Relaxed crystal structures

RbTiTaO5 (Pnma), relaxed in HSE06:
{"group": "Pnma", "cell": {"a": 6.44, "b": 3.801, "c": 19.269}, "sites": [["Rb", "4c", 0.2188, 0.25, 0.1964], ["Ti", "4c", 0.1802, 0.25, 0.5332], ["Ta", "4c", 0.2257, 0.25, 0.8964], ["O", "4c", 0.0325, 0.25, 0.6143], ["O", "4c", 0.1603, 0.25, 0.8062], ["O", "4c", 0.2633, 0.25, 0.4243], ["O", "4c", 0.3541, 0.25, 0.0087], ["O", "4c", 0.4325, 0.25, 0.5693]]}

CaAlTaO5 (C2/c), relaxed in HSE06:
{"group": "C2/c", "cell": {"a": 6.761, "b": 8.928, "c": 7.39, "beta": 114.75}, "sites": [["Ca", "4e", 0, 0.3312, 0.25], ["Al", "4e", 0, 0.683, 0.25], ["Ta", "4a", 0, 0, 0], ["O", "4e", 0, 0.0728, 0.25], ["O", "8f", 0.1003, 0.2045, 0.6109], ["O", "8f", 0.1926, 0.4431, 0.9092]]}

YTa3O9 (P21/m), relaxed in HSE06:
{"group": "P2_1/m", "cell": {"a": 5.264, "b": 7.446, "c": 8.223, "beta": 92.49}, "sites": [["Y", "2e", 0.0349, 0.25, 0.4356], ["Ta", "2a", 0, 0, 0], ["Ta", "4f", 0.4721, 0.007, 0.697], ["O", "2e", 0.0957, 0.25, 0.9794], ["O", "2e", 0.3384, 0.25, 0.6544], ["O", "2e", 0.4226, 0.25, 0.3146], ["O", "4f", 0.1503, 0.5634, 0.785], ["O", "4f", 0.259, 0.5422, 0.4681], ["O", "4f", 0.3237, 0.5536, 0.1214]]}

YTa3O9 (P21/m), relaxed in HSE06:
{"group": "P2_1/m", "cell": {"a": 6.401, "b": 7.586, "c": 6.252, "beta": 95.11}, "sites": [["Y", "2e", 0.445, 0.25, 1.0487], ["Ta", "2a", 0, 0, 0], ["Ta", "4f", 0.2663, 0.0008, 0.5749], ["O", "2e", 0.0765, 0.25, 1.0348], ["O", "2e", 0.3091, 0.25, 0.6756], ["O", "2e", 0.7558, 0.25, 0.4134], ["O", "4f", 0.2891, 0.9635, 0.9276], ["O", "4f", 0.9601, 1.0219, 0.6811], ["O", "4f", 0.5748, -0.0563, 0.668]]}

CaBi2Ta2O9 (I4/mmm), relaxed in HSE06:
{"group": "I4/mmm", "cell": {"a": 3.878, "c": 24.686}, "sites": [["Ca", "2b", 0, 0, 0.5], ["Bi", "4e", 0, 0, 0.2995], ["Ta", "4e", 0, 0, 0.0841], ["O", "2a", 0, 0, 0], ["O", "8g", 0, 0.5, 0.0743], ["O", "4e", 0, 0, 0.1604], ["O", "4d", 0, 0.5, 0.25]]}
